Relaxed crystal structures

NaInO (Cmcm), relaxed in r2SCAN:
{"group": "Cmcm", "cell": {"a": 3.258, "b": 12.385, "c": 5.093}, "sites": [["Na", "4c", 0, 0.1951, 0.25], ["In", "4c", 0, 0.4462, 0.25], ["O", "4c", 0, 0.8307, 0.25]]}

Na2Au (Cmcm), relaxed in r2SCAN:
{"group": "Cmcm", "cell": {"a": 3.444, "b": 17.505, "c": 5.769}, "sites": [["Na", "4c", 0, 0.1705, 0.25], ["Na", "4c", 0, 0.4402, 0.25], ["Au", "4c", 0, 0.8078, 0.25]]}

Cs2Au (Cmcm), relaxed in r2SCAN:
{"group": "Cmcm", "cell": {"a": 5.188, "b": 22.163, "c": 7.276}, "sites": [["Cs", "4c", 0, 0.1978, 0.25], ["Cs", "4c", 0, 0.4194, 0.25], ["Au", "4c", 0, 0.809, 0.25]]}

K2Au (Cmcm), relaxed in r2SCAN:
{"group": "Cmcm", "cell": {"a": 4.634, "b": 19.673, "c": 6.668}, "sites": [["K", "4c", 0, 0.1898, 0.25], ["K", "4c", 0, 0.4262, 0.25], ["Au", "4c", 0, 0.809, 0.25]]}

Cs2Au (Cmcm), relaxed in r2SCAN:
{"group": "Cmcm", "cell": {"a": 5.142, "b": 27.11, "c": 5.197}, "sites": [["Cs", "4c", 0, 0.4409, 0.25], ["Cs", "4c", 0, 0.172, 0.25], ["Au", "4c", 0, 0.0328, 0.25]]}

CsKAu (Cmcm), relaxed in r2SCAN:
{"group": "Cmcm", "cell": {"a": 5.193, "b": 22.752, "c": 5.098}, "sites": [["Cs", "4c", 0, 0.4275, 0.25], ["K", "4c", 0, 0.1856, 0.25], ["Au", "4c", 0, 0.0359, 0.25]]}

CsKAg (Cmcm), relaxed in r2SCAN:
{"group": "Cmcm", "cell": {"a": 4.902, "b": 20.716, "c": 7.499}, "sites": [["Cs", "4c", 0, 0.182, 0.25], ["K", "4c", 0, 0.433, 0.25], ["Ag", "4c", 0, 0.8175, 0.25]]}

CsNaAu (Cmcm), relaxed in r2SCAN:
{"group": "Cmcm", "cell": {"a": 4.663, "b": 17.45, "c": 7.019}, "sites": [["Cs", "4c", 0, 0.1758, 0.25], ["Na", "4c", 0, 0.4374, 0.25], ["Au", "4c", 0, 0.8336, 0.25]]}

CsRbAu (Cmcm), relaxed in r2SCAN:
{"group": "Cmcm", "cell": {"a": 4.87, "b": 31.148, "c": 4.994}, "sites": [["Rb", "4c", 0, 0.3001, 0.25], ["Cs", "4c", 0, 0.0759, 0.25], ["Au", "4c", 0, 0.1883, 0.25]]}

CsRbAu (Cmcm), relaxed in r2SCAN:
{"group": "Cmcm", "cell": {"a": 5.202, "b": 24.435, "c": 5.125}, "sites": [["Cs", "4c", 0, 0.4333, 0.25], ["Rb", "4c", 0, 0.1803, 0.25], ["Au", "4c", 0, 0.0338, 0.25]]}

CsRbAu (Cmcm), relaxed in PBEsol:
{"group": "Cmcm", "cell": {"a": 5.163, "b": 23.5, "c": 5.001}, "sites": [["Cs", "4c", 0, 0.4313, 0.25], ["Rb", "4c", 0, 0.1807, 0.25], ["Au", "4c", 0, 0.0302, 0.25]]}

CsRbAu (C2/m), relaxed in r2SCAN:
{"group": "C2/m", "cell": {"a": 17.291, "b": 4.876, "c": 10.804, "beta": 132}, "sites": [["Cs", "4i", 0.4281, 0, 0.1132], ["Rb", "4i", 0.1944, 0, 0.5886], ["Au", "4i", 0.1006, 0, 0.1675]]}

CsRbAu (C2/m), relaxed in r2SCAN:
{"group": "C2/m", "cell": {"a": 17.674, "b": 4.803, "c": 11.015, "beta": 132.39}, "sites": [["Rb", "4i", 0.4278, 0, 0.0968], ["Cs", "4i", 0.1896, 0, 0.5893], ["Au", "4i", 0.0968, 0, 0.1673]]}

CsKAu (C2/m), relaxed in r2SCAN:
{"group": "C2/m", "cell": {"a": 16.531, "b": 4.833, "c": 10.354, "beta": 131.36}, "sites": [["Cs", "4i", 0.427, 0, 0.1246], ["K", "4i", 0.1989, 0, 0.5892], ["Au", "4i", 0.1049, 0, 0.1699]]}

CsKAu (C2/m), relaxed in r2SCAN:
{"group": "C2/m", "cell": {"a": 17.095, "b": 4.656, "c": 10.941, "beta": 132.16}, "sites": [["K", "4i", 0.4233, 0, 0.0814], ["Cs", "4i", 0.1817, 0, 0.5822], ["Au", "4i", 0.0965, 0, 0.1689]]}
